Relaxed structures from a DFT study of interstitial C at the coincidence interface of Si-terminated CoSi2(111) with two sheets of graphene

They can include metastable forms and reference structures, such as a clean host or a free molecule. Learned potentials proposed many of the starting structures, and made any amorphous part.

A periodic cell (CCo32Si64), relaxed in r2SCAN+rVV10:
97
Lattice="10.6141 0 0 0 10.6141 0 0 0 10.6141" pbc="T T T"
Co 7.944 2.642 0.033
Co 2.636 7.95 0.033
Co 7.944 7.949 0.045
Co 5.276 0.004 0.083
Co 10.612 0.002 0.083
Co 5.275 5.282 0.084
Co 10.611 5.281 0.082
C 2.634 2.643 0.419
Si 1.335 1.341 1.362
Si 3.938 1.34 1.364
Si 6.64 1.316 1.379
Si 9.248 1.316 1.381
Si 1.334 3.946 1.364
Si 3.938 3.944 1.362
Si 6.639 3.97 1.38
Si 9.249 3.969 1.381
Si 1.309 6.644 1.379
Si 3.963 6.646 1.381
Si 6.621 6.624 1.377
Si 9.267 6.627 1.38
Si 1.309 9.256 1.383
Si 3.964 9.252 1.378
Si 6.619 9.274 1.38
Si 9.269 9.271 1.377
Co 2.637 0 2.661
Co 5.279 2.643 2.661
Co 10.609 2.642 2.661
Co 2.637 5.286 2.66
Co 7.943 5.297 2.707
Co 10.596 7.949 2.707
Co 5.291 7.95 2.706
Co 7.944 10.601 2.706
Si 1.298 1.306 3.991
Si 3.975 1.303 3.986
Si 6.618 1.327 4.02
Si 9.272 1.325 4.015
Si 1.3 3.98 3.987
Si 3.973 3.982 3.99
Si 6.619 3.957 4.016
Si 9.271 3.96 4.019
Si 1.322 6.625 4.019
Si 3.955 6.622 4.017
Si 6.623 6.63 4.028
Si 9.264 6.628 4.025
Si 1.322 9.273 4.016
Si 3.952 9.277 4.021
Si 6.625 9.268 4.025
Si 9.264 9.27 4.029
Co 2.638 2.643 5.269
Co 5.298 5.301 5.331
Co 10.593 5.303 5.33
Co 5.297 10.597 5.33
Co 10.593 10.596 5.33
Co 7.946 2.642 5.37
Co 2.637 7.948 5.37
Co 7.944 7.949 5.368
Si 1.311 1.314 6.584
Si 3.965 1.314 6.587
Si 1.31 3.971 6.587
Si 3.967 3.969 6.585
Si 6.606 1.316 6.675
Si 9.284 1.317 6.677
Si 6.605 3.968 6.678
Si 9.284 3.968 6.674
Si 1.314 6.608 6.675
Si 3.962 6.612 6.677
Si 6.615 6.617 6.685
Si 9.275 6.619 6.688
Si 1.312 9.288 6.677
Si 3.962 9.287 6.675
Si 6.613 9.28 6.687
Si 9.277 9.28 6.684
Co 7.947 0.002 8.01
Co 2.637 0.07 7.993
Co 0.067 2.643 7.991
Co 5.209 2.641 7.993
Co 2.638 5.213 7.993
Co 7.945 5.283 8.011
Co 5.278 7.949 8.01
Co 10.611 7.948 8.01
Co 2.638 2.642 8.967
Si 1.113 1.118 9.256
Si 4.163 1.116 9.251
Si 6.638 1.321 9.327
Si 9.252 1.323 9.327
Si 6.638 3.963 9.326
Si 9.251 3.962 9.328
Si 1.112 4.167 9.254
Si 4.162 4.167 9.255
Si 1.317 6.644 9.329
Si 3.958 6.642 9.325
Si 6.616 6.625 9.346
Si 9.271 6.622 9.342
Si 1.317 9.255 9.325
Si 3.957 9.256 9.327
Si 6.62 9.274 9.342
Si 9.27 9.276 9.345

A periodic cell (CCo32Si64), relaxed in r2SCAN+rVV10:
97
Lattice="10.6141 0 0 0 10.6141 0 0 0 10.6141" pbc="T T T"
Co 5.297 0.009 -0.001
C 9.268 3.98 0
Co 5.307 5.308 0.001
Co 10.549 5.261 0.001
Co 2.624 7.949 0
Co 7.939 7.939 0.001
Si 1.307 1.325 1.345
Si 3.959 1.329 1.322
Si 6.635 1.343 1.308
Si 3.96 3.977 1.319
Si 1.289 6.613 1.308
Si 3.959 6.635 1.323
Si 6.614 6.631 1.347
Si 1.306 9.29 1.322
Si 3.962 9.284 1.312
Si 6.612 9.288 1.323
Si 9.268 9.286 1.318
Si 9.296 1.3 1.374
Si 1.333 3.951 1.373
Si 6.585 4.011 1.375
Si 9.236 6.663 1.375
Si 9.268 3.982 1.739
Co 7.937 0.001 2.644
Co 5.288 2.65 2.643
Co 2.63 5.308 2.643
Co 5.278 7.967 2.648
Co 10.597 7.959 2.642
Co 2.642 10.607 2.645
Co 0.006 2.626 2.745
Co 7.913 5.334 2.746
Si 1.338 1.297 4.011
Si 3.971 1.318 3.968
Si 6.599 1.316 3.974
Si 9.264 1.29 4.004
Si 1.34 3.981 4.005
Si 3.959 3.982 3.971
Si 6.582 3.971 4.006
Si 1.317 6.648 3.973
Si 3.951 6.635 3.968
Si 6.581 6.667 4.012
Si 9.273 6.666 4.005
Si 1.314 9.277 3.966
Si 3.959 9.289 3.979
Si 6.609 9.293 3.967
Si 9.266 9.288 3.972
Si 9.264 3.982 4.101
Co 2.668 2.645 5.307
Co 7.913 2.623 5.307
Co 0.008 5.336 5.306
Co 5.253 5.313 5.306
Co 2.64 7.967 5.306
Co 7.932 7.994 5.308
Co 5.281 10.606 5.308
Co 10.603 10.579 5.306
Si 9.271 3.977 6.512
Si 1.34 1.292 6.601
Si 3.969 1.324 6.645
Si 6.604 1.311 6.64
Si 9.262 1.293 6.608
Si 1.338 3.987 6.607
Si 3.961 3.977 6.643
Si 6.581 3.978 6.608
Si 1.321 6.643 6.639
Si 3.95 6.64 6.645
Si 6.582 6.661 6.602
Si 9.27 6.668 6.609
Si 1.312 9.28 6.646
Si 3.962 9.284 6.634
Si 6.606 9.296 6.648
Si 9.269 9.285 6.641
Co 0.008 2.625 7.867
Co 7.915 5.333 7.868
Co 7.938 0 7.971
Co 5.291 2.65 7.97
Co 2.632 5.309 7.97
Co 5.278 7.966 7.968
Co 10.597 7.957 7.969
Co 2.643 10.606 7.966
Si 9.266 3.977 8.874
Si 9.299 1.296 9.238
Si 1.335 3.948 9.238
Si 6.588 4.008 9.24
Si 9.239 6.659 9.24
Si 1.306 1.327 9.266
Si 3.962 1.324 9.29
Si 6.632 1.346 9.306
Si 3.96 3.982 9.294
Si 1.286 6.616 9.305
Si 3.962 6.63 9.291
Si 6.614 6.634 9.268
Si 1.309 9.285 9.29
Si 3.959 9.289 9.301
Si 6.615 9.283 9.291
Si 9.267 9.287 9.295
Co 10.596 0.02 10.612
Co 2.614 2.651 10.612
Co 7.986 2.698 10.613

A periodic cell (CCo32Si64), relaxed in r2SCAN+rVV10:
97
Lattice="10.6141 0 0 0 10.6141 0 0 0 10.6141" pbc="T T T"
Co 5.308 0.019 0.031
Co 7.974 2.663 0.02
Co 0.015 5.313 0.034
Co 5.301 5.308 0.022
Co 7.924 7.93 0.008
Co 2.657 7.982 0.02
Co 2.607 2.614 0.162
Si 1.032 1.034 1.046
Si 9.235 1.311 1.324
Si 6.657 4.001 1.348
Si 9.319 3.964 1.35
Si 9.287 6.643 1.344
Si 3.991 6.668 1.347
Si 1.302 9.245 1.323
Si 9.234 9.24 1.337
Si 3.957 9.326 1.35
Si 6.634 9.298 1.342
Si 6.652 1.34 1.35
Si 4.094 1.386 1.394
Si 4.022 4.029 1.385
Si 1.379 4.098 1.402
Si 6.623 6.63 1.362
Si 1.335 6.658 1.351
C 2.028 2.058 2.054
Co 2.604 0.161 2.623
Co 0.139 2.617 2.629
Co 7.972 0.009 2.676
Co 5.357 2.69 2.698
Co 7.993 5.304 2.671
Co 2.681 5.369 2.7
Co 0.001 7.981 2.676
Co 5.295 8.004 2.671
Si 6.656 1.34 4.011
Si 9.318 1.339 3.975
Si 4.019 1.379 4.036
Si 1.369 4.03 4.04
Si 3.998 4.009 4.02
Si 6.665 4.008 4.018
Si 9.338 3.959 3.969
Si 6.634 6.646 3.983
Si 9.297 6.641 3.996
Si 1.326 6.668 4.013
Si 4.002 6.671 4.019
Si 1.333 9.327 3.973
Si 6.636 9.304 3.996
Si 9.289 9.302 4.008
Si 3.944 9.353 3.965
Si 1.373 1.389 4.114
Co 0.012 0.02 5.327
Co 5.297 0.014 5.316
Co 7.993 2.661 5.316
Co 0.004 5.31 5.321
Co 5.32 5.328 5.339
Co 2.652 8.005 5.313
Co 7.954 7.963 5.314
Co 2.68 2.691 5.377
Si 6.622 1.351 6.638
Si 1.347 6.63 6.64
Si 9.273 6.624 6.634
Si 6.61 9.285 6.632
Si 9.284 9.289 6.626
Si 1.335 1.341 6.669
Si 3.989 1.34 6.678
Si 9.286 1.333 6.656
Si 1.326 4.001 6.679
Si 4.002 4.008 6.682
Si 6.635 3.974 6.657
Si 9.299 3.984 6.653
Si 3.961 6.646 6.655
Si 6.64 6.644 6.657
Si 1.321 9.298 6.656
Si 3.979 9.304 6.652
Co 10.604 7.93 7.943
Co 7.921 10.611 7.94
Co 2.657 0.009 7.992
Co 0.001 2.663 7.993
Co 5.297 2.661 8.012
Co 2.653 5.303 8.013
Co 7.958 5.302 7.976
Co 5.294 7.964 7.973
Si 9.234 1.324 9.25
Si 9.188 9.2 9.209
Si 1.302 1.31 9.255
Si 3.96 1.339 9.334
Si 6.634 1.332 9.309
Si 1.334 3.963 9.335
Si 6.637 3.983 9.315
Si 9.292 3.995 9.314
Si 1.323 6.644 9.309
Si 3.979 6.641 9.314
Si 6.612 6.624 9.294
Si 9.286 6.614 9.302
Si 1.32 9.241 9.251
Si 3.986 9.302 9.311
Si 6.609 9.289 9.3
Si 3.946 3.956 9.361
Co 10.463 10.473 10.484

A periodic cell (C85Co36Si72), relaxed in r2SCAN+rVV10 with the first 69 atoms held:
193
Lattice="5.6295 9.7506 0 -11.259 0 0 0 0 20.6422" pbc="T T T"
C -9.938 0.454 15.361
C -2.432 0.453 15.366
C -4.844 0.918 15.366
C -1.091 0.918 15.361
C -7.257 1.382 15.364
C -3.504 1.382 15.369
C -9.669 1.847 15.358
C -5.916 1.847 15.364
C -8.33 2.31 15.364
C -0.823 2.311 15.358
C -3.235 2.775 15.366
C 0.517 2.775 15.361
C -5.648 3.239 15.358
C -1.894 3.239 15.364
C -8.061 3.704 15.366
C -4.308 3.704 15.361
C -6.72 4.168 15.361
C 0.786 4.169 15.366
C -1.627 4.632 15.364
C 2.126 4.632 15.369
C -4.04 5.097 15.358
C -0.287 5.098 15.364
C -6.452 5.561 15.358
C -2.7 5.56 15.364
C -5.112 6.025 15.361
C 2.394 6.025 15.366
C -0.019 6.489 15.358
C 3.735 6.489 15.364
C -2.432 6.954 15.366
C 1.321 6.954 15.361
C -4.844 7.419 15.366
C -1.091 7.419 15.361
C -3.504 7.883 15.369
C 4.002 7.883 15.364
C -5.916 8.348 15.364
C 1.59 8.347 15.358
C -0.823 8.812 15.358
C 2.929 8.811 15.364
C -3.236 9.276 15.366
C 0.517 9.275 15.361
C -1.895 9.74 15.364
C 5.611 9.74 15.358
Si -9.134 0.296 18.769
Si -5.378 0.299 18.769
Si -1.629 0.3 18.769
Si -3.504 3.547 18.769
Si 0.252 3.55 18.769
Si -7.258 3.551 18.769
Si -5.378 6.8 18.769
Si -1.629 6.801 18.769
Si 2.125 6.797 18.769
Co -9.133 2.464 19.424
Co -5.382 2.466 19.424
Co -1.626 2.467 19.424
Co -7.255 5.717 19.424
Co -3.503 5.714 19.424
Co 0.248 5.716 19.424
Co -5.382 8.966 19.424
Co -1.626 8.968 19.424
Co 2.126 8.964 19.424
Si -7.257 1.382 20.189
Si -3.504 1.382 20.186
Si 0.249 1.382 20.189
Si -5.38 4.632 20.189
Si -1.627 4.632 20.189
Si 2.126 4.632 20.186
Si -3.504 7.883 20.186
Si 0.249 7.883 20.189
Si 4.002 7.883 20.189
Si -9.135 2.462 1.069
Si -5.39 2.459 1.068
Si -1.629 2.468 1.069
Si -7.262 5.709 1.066
Si -3.501 5.71 1.069
Si 0.247 5.713 1.071
Si -5.377 8.966 1.068
Si -1.629 8.963 1.069
Si 2.118 8.963 1.066
Co -7.263 1.377 1.842
Co -3.511 1.378 1.839
Co 0.248 1.383 1.842
Co -5.386 4.625 1.841
Co 2.126 4.626 1.848
Co -3.502 7.877 1.84
Co 0.245 7.882 1.85
Co 3.999 7.879 1.83
Co -1.623 4.633 1.857
Si -9.138 0.294 2.596
Si -5.388 0.297 2.599
Si -1.631 0.295 2.558
Si -7.26 3.54 2.6
Si -3.505 3.546 2.567
Si 0.251 3.545 2.605
Si -5.384 6.796 2.559
Si -1.628 6.799 2.606
Si 2.123 6.795 2.573
Si -7.277 1.365 4.134
Si -3.534 1.379 4.14
Si 0.238 1.369 4.138
Si -5.394 4.599 4.142
Si -3.516 7.87 4.136
Si 3.98 7.864 4.123
Si -1.601 4.642 4.163
Si 2.126 4.613 4.151
Si 0.238 7.885 4.152
Co -1.661 0.289 4.847
Co -5.4 6.765 4.848
Co -9.151 0.282 4.901
Co -5.413 0.299 4.912
Co -7.269 3.512 4.912
Co 0.272 3.524 4.923
Co -3.489 3.551 4.859
Co -1.632 6.822 4.924
Co 2.112 6.785 4.869
Si -1.625 2.447 5.645
Si -7.276 5.695 5.648
Si -3.513 5.717 5.646
Si -5.448 8.921 5.591
Si 2.103 8.951 5.646
Si -9.127 2.436 5.714
Si -5.36 2.471 5.658
Si 0.245 5.707 5.665
Si -1.644 8.977 5.713
Si -9.29 0.2 7.109
Si -1.67 0.274 7.135
Si -3.432 3.583 7.144
Si -5.417 6.763 7.136
Si -5.379 0.326 7.192
Si -7.226 3.526 7.193
Si 0.31 3.505 7.229
Si 2.117 6.786 7.167
Si -1.629 6.863 7.229
Co -5.242 2.539 7.943
Co -1.596 2.466 7.932
Co -7.279 5.67 7.941
Co -3.481 5.73 7.934
Co 0.245 5.706 7.94
Co -5.469 8.907 7.878
Co 2.082 8.958 7.939
Co -9.069 2.333 8.092
Co -1.702 9.077 8.092
C -8.312 0.766 8.644
Si 0.157 1.289 8.605
Si -3.426 1.366 8.563
Si -1.618 4.63 8.601
Si 2.109 4.607 8.585
Si -5.349 4.698 8.566
Si -3.625 7.838 8.605
Si 3.949 7.845 8.589
Si 0.224 7.872 8.585
Si -6.804 1.632 8.972
C -6.185 0.441 12.009
C -2.433 0.443 12.008
C -8.601 0.907 12.017
C -4.845 0.907 12.012
C -7.26 1.371 12.009
C 0.247 1.371 12.016
C -9.671 1.836 12.019
C -2.165 1.837 12.01
C -4.578 2.301 12.015
C -0.825 2.3 12.013
C -6.99 2.767 12.016
C -3.237 2.765 12.009
C -5.649 3.23 12.022
C 1.856 3.229 12.013
C -8.064 3.695 12.014
C -0.557 3.692 12.006
C -2.97 4.158 12.007
C 0.783 4.157 12.008
C -5.382 4.623 12.018
C -1.629 4.622 12
C -7.795 5.088 12.014
C -4.041 5.086 12.014
C -6.455 5.551 12.015
C 1.051 5.55 12.009
C -1.36 6.015 12.005
C 2.391 6.015 12.008
C -3.773 6.479 12.011
C -0.021 6.478 12.011
C -6.186 6.943 12.007
C -2.433 6.943 12.008
C -4.846 7.407 12.01
C 2.659 7.408 12.005
C 0.248 7.871 12.012
C 4 7.872 12.001
C -2.166 8.336 12.011
C 1.588 8.336 12.011
C -4.579 8.8 12.013
C -0.825 8.799 12.011
C -3.238 9.265 12.014
C 4.269 9.265 12.006
C 1.857 9.729 12.009
C 5.609 9.729 12.014

A periodic cell (C85Co36Si72), relaxed in r2SCAN+rVV10 with the first 69 atoms held:
193
Lattice="5.6295 9.7506 0 -11.259 0 0 0 0 20.6422" pbc="T T T"
C -9.938 0.454 15.361
C -2.432 0.453 15.366
C -4.844 0.918 15.366
C -1.091 0.918 15.361
C -7.257 1.382 15.364
C -3.504 1.382 15.369
C -9.669 1.847 15.358
C -5.916 1.847 15.364
C -8.33 2.31 15.364
C -0.823 2.311 15.358
C -3.235 2.775 15.366
C 0.517 2.775 15.361
C -5.648 3.239 15.358
C -1.894 3.239 15.364
C -8.061 3.704 15.366
C -4.308 3.704 15.361
C -6.72 4.168 15.361
C 0.786 4.169 15.366
C -1.627 4.632 15.364
C 2.126 4.632 15.369
C -4.04 5.097 15.358
C -0.287 5.098 15.364
C -6.452 5.561 15.358
C -2.7 5.56 15.364
C -5.112 6.025 15.361
C 2.394 6.025 15.366
C -0.019 6.489 15.358
C 3.735 6.489 15.364
C -2.432 6.954 15.366
C 1.321 6.954 15.361
C -4.844 7.419 15.366
C -1.091 7.419 15.361
C -3.504 7.883 15.369
C 4.002 7.883 15.364
C -5.916 8.348 15.364
C 1.59 8.347 15.358
C -0.823 8.812 15.358
C 2.929 8.811 15.364
C -3.236 9.276 15.366
C 0.517 9.275 15.361
C -1.895 9.74 15.364
C 5.611 9.74 15.358
Si -9.134 0.296 18.769
Si -5.378 0.299 18.769
Si -1.629 0.3 18.769
Si -3.504 3.547 18.769
Si 0.252 3.55 18.769
Si -7.258 3.551 18.769
Si -5.378 6.8 18.769
Si -1.629 6.801 18.769
Si 2.125 6.797 18.769
Co -9.133 2.464 19.424
Co -5.382 2.466 19.424
Co -1.626 2.467 19.424
Co -7.255 5.717 19.424
Co -3.503 5.714 19.424
Co 0.248 5.716 19.424
Co -5.382 8.966 19.424
Co -1.626 8.968 19.424
Co 2.126 8.964 19.424
Si -7.257 1.382 20.189
Si -3.504 1.382 20.186
Si 0.249 1.382 20.189
Si -5.38 4.632 20.189
Si -1.627 4.632 20.189
Si 2.126 4.632 20.186
Si -3.504 7.883 20.186
Si 0.249 7.883 20.189
Si 4.002 7.883 20.189
Si -9.13 2.464 1.067
Si -5.38 2.467 1.069
Si -1.629 2.464 1.067
Si -7.255 5.718 1.066
Si -3.504 5.717 1.066
Si 0.25 5.717 1.067
Si -5.379 8.961 1.061
Si -1.627 8.963 1.067
Si 2.128 8.962 1.067
Co -7.252 1.38 1.847
Co -3.506 1.381 1.844
Co 0.251 1.381 1.839
Co -5.379 4.638 1.847
Co -1.625 4.632 1.842
Co 2.127 4.632 1.839
Co -3.505 7.88 1.838
Co 0.251 7.88 1.849
Co 4.007 7.88 1.839
Si -9.132 0.297 2.566
Si -5.379 0.295 2.598
Si -1.626 0.298 2.564
Si 0.252 3.549 2.572
Si -7.255 3.551 2.571
Si -3.502 3.55 2.572
Si -5.379 6.802 2.608
Si -1.628 6.798 2.583
Si 2.13 6.798 2.582
Si -7.238 1.371 4.147
Si -3.533 1.373 4.143
Si 0.244 1.373 4.134
Si -5.386 4.645 4.149
Si -1.636 4.625 4.138
Si 2.124 4.625 4.137
Si -3.502 7.875 4.13
Si 0.244 7.868 4.15
Si 3.99 7.876 4.129
Co -9.112 0.295 4.861
Co -5.383 0.267 4.917
Co -1.659 0.297 4.857
Co -7.256 3.543 4.87
Co -3.515 3.544 4.87
Co 0.244 3.542 4.873
Co -5.386 6.813 4.919
Co -1.636 6.79 4.887
Co 2.125 6.79 4.885
Si -9.13 2.464 5.644
Si -1.64 2.465 5.644
Si -7.264 5.706 5.648
Si -3.507 5.706 5.645
Si -5.386 8.986 5.579
Si -5.385 2.449 5.654
Si 0.245 5.711 5.651
Si -1.636 8.944 5.686
Si 2.129 8.943 5.689
Si -9.1 0.329 7.145
Si -1.664 0.331 7.14
Si -5.378 0.224 7.223
Si -7.244 3.531 7.17
Si -3.523 3.53 7.169
Si 0.245 3.568 7.161
Si -5.385 6.761 7.198
Si -1.621 6.764 7.173
Si 2.114 6.763 7.171
Co -5.385 9.172 7.84
Co -5.384 2.402 7.936
Co -9.112 2.471 7.939
Co -1.656 2.471 7.94
Co -7.26 5.696 7.926
Co -3.51 5.694 7.92
Co 0.245 5.71 7.946
Co -1.696 8.914 8.002
Co 2.203 8.911 8.008
Si -7.263 1.365 8.605
Si -3.505 1.366 8.6
Si 0.247 1.518 8.553
Si -5.385 4.559 8.567
Si -1.633 4.623 8.596
Si 2.122 4.622 8.587
Si 0.249 7.87 8.621
Si -3.55 7.798 8.771
Si 4.063 7.791 8.805
C -5.367 8.018 9.181
C -6.237 0.415 12.018
C -2.484 0.416 12.031
C -8.651 0.88 12.029
C -4.897 0.879 12.016
C -7.31 1.344 12.013
C 0.197 1.344 12.033
C -9.722 1.809 12.028
C -2.216 1.809 12.021
C -4.629 2.273 12.016
C -0.876 2.273 12.022
C -7.041 2.738 12.015
C -3.289 2.737 12.015
C -5.701 3.201 12.023
C 1.805 3.201 12.018
C -8.113 3.666 12.02
C -0.607 3.665 12.012
C -3.021 4.13 12.02
C 0.732 4.13 12.015
C -5.433 4.594 12.043
C -1.68 4.594 12.014
C -7.845 5.059 12.036
C -4.093 5.058 12.045
C 1 5.523 12.022
C -1.411 5.988 12.025
C 2.341 5.987 12.034
C -0.072 6.451 12.027
C -2.484 6.916 12.046
C 2.608 7.38 12.044
C 0.197 7.845 12.03
C -2.216 8.31 12.046
C 1.537 8.309 12.034
C -0.876 8.773 12.032
C 1.805 9.701 12.027
C -6.505 5.523 12.058
C -3.825 6.451 12.067
C -6.237 6.914 12.084
C -4.897 7.379 12.092
C 3.95 7.843 12.062
C -4.629 8.773 12.076
C -3.289 9.238 12.052
C 4.218 9.238 12.051
C 5.558 9.701 12.056

A periodic cell (C85Co36Si72), relaxed in r2SCAN+rVV10 with the first 69 atoms held:
193
Lattice="5.6295 9.7506 0 -11.259 0 0 0 0 20.6422" pbc="T T T"
C -9.938 0.454 15.361
C -2.432 0.453 15.366
C -4.844 0.918 15.366
C -1.091 0.918 15.361
C -7.257 1.382 15.364
C -3.504 1.382 15.369
C -9.669 1.847 15.358
C -5.916 1.847 15.364
C -8.33 2.31 15.364
C -0.823 2.311 15.358
C -3.235 2.775 15.366
C 0.517 2.775 15.361
C -5.648 3.239 15.358
C -1.894 3.239 15.364
C -8.061 3.704 15.366
C -4.308 3.704 15.361
C -6.72 4.168 15.361
C 0.786 4.169 15.366
C -1.627 4.632 15.364
C 2.126 4.632 15.369
C -4.04 5.097 15.358
C -0.287 5.098 15.364
C -6.452 5.561 15.358
C -2.7 5.56 15.364
C -5.112 6.025 15.361
C 2.394 6.025 15.366
C -0.019 6.489 15.358
C 3.735 6.489 15.364
C -2.432 6.954 15.366
C 1.321 6.954 15.361
C -4.844 7.419 15.366
C -1.091 7.419 15.361
C -3.504 7.883 15.369
C 4.002 7.883 15.364
C -5.916 8.348 15.364
C 1.59 8.347 15.358
C -0.823 8.812 15.358
C 2.929 8.811 15.364
C -3.236 9.276 15.366
C 0.517 9.275 15.361
C -1.895 9.74 15.364
C 5.611 9.74 15.358
Si -9.134 0.296 18.769
Si -5.378 0.299 18.769
Si -1.629 0.3 18.769
Si -3.504 3.547 18.769
Si 0.252 3.55 18.769
Si -7.258 3.551 18.769
Si -5.378 6.8 18.769
Si -1.629 6.801 18.769
Si 2.125 6.797 18.769
Co -9.133 2.464 19.424
Co -5.382 2.466 19.424
Co -1.626 2.467 19.424
Co -7.255 5.717 19.424
Co -3.503 5.714 19.424
Co 0.248 5.716 19.424
Co -5.382 8.966 19.424
Co -1.626 8.968 19.424
Co 2.126 8.964 19.424
Si -7.257 1.382 20.189
Si -3.504 1.382 20.186
Si 0.249 1.382 20.189
Si -5.38 4.632 20.189
Si -1.627 4.632 20.189
Si 2.126 4.632 20.186
Si -3.504 7.883 20.186
Si 0.249 7.883 20.189
Si 4.002 7.883 20.189
Si -9.134 2.464 1.071
Si -5.385 2.459 1.066
Si -1.624 2.461 1.069
Si -7.263 5.714 1.065
Si -3.499 5.717 1.068
Si 0.247 5.714 1.069
Si -5.381 8.969 1.069
Si -1.628 8.964 1.069
Si 2.118 8.959 1.068
Co -3.509 1.376 1.839
Co -5.382 4.63 1.83
Co -1.624 4.628 1.842
Co 2.123 4.633 1.847
Co -3.504 7.884 1.84
Co 0.243 7.878 1.842
Co 3.996 7.879 1.841
Co -7.256 1.377 1.85
Co 0.254 1.383 1.856
Si -9.13 0.296 2.605
Si -5.382 0.291 2.599
Si -1.628 0.298 2.566
Si -7.259 3.546 2.572
Si -3.506 3.546 2.559
Si 0.251 3.55 2.606
Si -5.382 6.796 2.558
Si -1.631 6.795 2.596
Si 2.119 6.798 2.599
Si -3.515 1.351 4.139
Si -5.4 4.616 4.123
Si -1.637 4.622 4.138
Si -3.512 7.871 4.136
Si 0.231 7.868 4.133
Si 3.975 7.881 4.141
Si -7.255 1.365 4.152
Si 0.279 1.394 4.163
Si 2.116 4.637 4.15
Co -3.521 3.518 4.848
Co -5.411 6.792 4.848
Co -9.108 0.276 4.923
Co -5.39 0.264 4.911
Co -1.61 0.304 4.858
Co -7.269 3.538 4.868
Co 0.247 3.575 4.924
Co -1.643 6.784 4.902
Co 2.095 6.801 4.911
Si -5.397 2.448 5.647
Si -1.633 2.469 5.646
Si -7.277 5.703 5.646
Si -3.569 5.673 5.592
Si -5.376 8.95 5.646
Si -9.135 2.459 5.665
Si 0.235 5.73 5.714
Si -1.618 8.938 5.714
Si 2.148 8.974 5.654
Si -1.552 0.336 7.142
Si -3.536 3.516 7.136
Si -1.782 6.702 7.109
Si -5.42 6.778 7.136
Si -9.068 0.257 7.23
Si -5.348 0.281 7.191
Si -7.263 3.539 7.166
Si 0.251 3.617 7.23
Si 2.132 6.83 7.191
Co -5.4 2.424 7.939
Co -9.135 2.458 7.939
Co -1.6 2.483 7.933
Co -7.297 5.711 7.938
Co -3.589 5.659 7.88
Co -5.346 8.97 7.933
Co 2.268 9.043 7.937
Co 0.179 5.83 8.094
Co -1.558 8.836 8.093
Si -7.27 1.36 8.591
Si 0.262 1.383 8.594
Si -3.47 1.452 8.563
Si -5.431 4.598 8.583
Si -1.746 4.59 8.614
Si 2.105 4.623 8.584
C -0.804 7.266 8.646
Si -3.592 7.793 8.605
Si 4.083 7.87 8.57
Si 0.701 8.141 8.957
C -6.268 0.412 12.018
C -2.514 0.413 12.018
C -8.681 0.876 12.004
C -4.927 0.876 12.023
C -7.34 1.341 12.005
C 0.166 1.341 12.009
C -9.752 1.805 12.008
C -2.246 1.806 12.013
C -4.66 2.269 12.015
C -0.907 2.27 12.011
C -7.071 2.734 12.007
C -3.319 2.734 12.011
C -5.732 3.197 12.013
C 1.775 3.197 12.008
C -8.144 3.662 12.008
C -0.638 3.661 12.006
C -3.052 4.127 12.006
C 0.702 4.126 12.008
C -5.463 4.591 12.012
C -1.711 4.59 12.003
C -7.875 5.055 12.013
C -4.123 5.055 12.011
C -6.536 5.52 12.014
C 0.97 5.519 12.018
C -1.442 5.984 12.011
C 2.311 5.983 12.019
C -3.854 6.447 12.008
C -0.103 6.446 12.025
C -6.267 6.911 12.008
C -2.515 6.912 12.01
C -4.927 7.376 12.007
C 2.58 7.376 12.024
C 0.165 7.84 12.03
C 3.92 7.841 12.009
C -2.247 8.306 12.013
C 1.508 8.306 12.036
C -4.66 8.769 12.008
C -0.908 8.77 12.024
C -3.32 9.234 12.007
C 4.188 9.235 12.01
C 1.776 9.699 12.032
C 5.527 9.698 12.009
